Relaxed point defects in Mg2Be6SeTe7 (P-4m2)

Each is one defect in a periodic cell, named by the atoms that it adds and removes. Nearby atoms may have rearranged, and its site needn't be the most stable one. Unless it was free, the lattice is the bulk crystal's, which may come from another functional.

One interstitial H atom (Be48HMg16Se8Te56, charge +1), loosely relaxed in r2SCAN+rVV10:
129
Lattice="8.102 8.102 0 -8.102 8.102 0 0 0 23.459" pbc="T T T"
Se -0.052 4.036 0.019
Se -4.016 8.114 0.023
Se 0.001 8.094 -0.002
Se 4.051 8.093 -0.002
Se 8.068 8.113 0.022
Se -4.002 12.138 0.019
Mg 0.007 10.131 1.549
Mg 4.043 10.131 1.549
Mg -0.015 2.017 1.6
Mg -4.049 6.063 1.564
Mg -0.015 6.087 1.576
Mg 4.065 6.086 1.576
Mg -4.037 10.12 1.6
Mg -0.002 14.165 1.564
Te 2.025 2.026 3.391
Te -6.077 6.076 3.381
Te -2.031 6.076 3.391
Te 2.026 6.071 3.376
Te -2.005 10.13 3.392
Te 2.026 10.126 3.378
Te 6.056 10.127 3.392
Te -2.02 14.176 3.39
Be -2.03 4.05 4.772
Be 2.024 4.053 4.771
Be -6.075 8.097 4.769
Be -2.024 8.103 4.77
Be 2.026 8.101 4.76
Be 6.073 8.1 4.771
Be -2.022 12.153 4.773
Be 2.025 12.15 4.762
Te 0 -0.001 6.155
Te -0.002 4.05 6.16
Te 4.051 4.05 6.157
Te -4.051 8.101 6.16
Te 0.003 8.099 6.155
Te 4.048 8.098 6.157
Te 0.004 12.152 6.16
Te 4.047 12.152 6.16
Be 0 2.023 7.547
Be -4.052 6.075 7.549
Be 0.001 6.076 7.549
Be 4.05 6.074 7.549
Be -4.051 10.127 7.548
Be 0.001 10.125 7.547
Be 4.049 10.125 7.547
Be 0.001 14.178 7.548
Te -6.077 6.076 8.94
Te -2.025 6.076 8.939
Te 2.026 6.075 8.941
Te 6.076 6.076 8.939
Te -6.077 10.125 8.939
Te -2.025 10.125 8.938
Te 2.025 10.126 8.939
Te 6.076 10.126 8.938
Be -2.025 4.049 10.323
Be 2.025 4.047 10.323
Be -6.076 8.101 10.326
Be -2.025 8.101 10.325
Be 2.026 8.101 10.325
Be 6.074 8.101 10.325
Be -2.024 12.151 10.323
Be 2.025 12.151 10.324
Te 0 4.048 11.719
Te -4.05 8.101 11.721
Te 0.001 8.099 11.721
Te 4.05 8.1 11.722
Te 8.1 8.101 11.719
Te -4.051 12.149 11.717
Te 0 12.151 11.72
Te 4.051 12.151 11.718
Be -0.007 2.023 13.101
Be -4.051 6.073 13.098
Be 0 6.071 13.099
Be 4.049 6.07 13.098
Be -4.045 10.126 13.102
Be 0.005 10.125 13.102
Be 4.045 10.127 13.102
Be 0 14.176 13.097
Te -2.024 6.068 14.496
Te 2.024 6.071 14.5
Te -6.077 10.125 14.494
Te -2.017 10.125 14.503
Te 2.025 10.122 14.508
Te 6.067 10.126 14.504
Te -2.028 14.171 14.493
Te 2.025 14.168 14.496
Be 2.024 4.044 15.871
Be -2.047 4.05 15.883
Be -6.077 8.096 15.861
Be -2.004 8.092 15.868
Be 2.027 8.093 15.884
Be 6.052 8.092 15.865
Be 2.023 12.149 15.885
Be -2.003 12.153 15.878
Te -0.017 16.178 17.248
Te -0.006 4.052 17.277
Te -4.038 8.08 17.253
Te 0.008 8.093 17.29
Te 4.046 8.096 17.294
Te -4.043 12.153 17.27
Te 0.009 12.154 17.3
Te 4.037 12.155 17.298
Be -0.102 1.997 18.584
Be -3.951 10.103 18.585
Be -4.045 6.084 18.678
Be -0.024 6.071 18.674
Be 4.076 6.069 18.672
Be 0.006 10.122 18.676
Be 4.042 10.126 18.678
Be -0.007 14.186 18.678
Te -6.078 10.033 19.926
Te -2.029 6.077 20.07
Te 2.026 6.085 20.079
Te -6.077 6.201 20.078
Te -2.023 10.123 20.068
Te 2.023 10.15 20.074
Te 6.071 10.122 20.068
Te -2.023 14.177 20.07
H 2.026 3.662 20.181
Mg -2.057 4.052 21.895
Mg -2.012 8.097 21.906
Mg 6.065 8.095 21.906
Mg 2.026 8.15 21.933
Mg -1.996 12.153 21.896
Mg 2.025 12.207 21.885
Mg 2.024 4.224 22.126
Mg -6.076 8.109 22.053
Se 0.013 12.157 23.445
Se 4.037 12.157 23.445
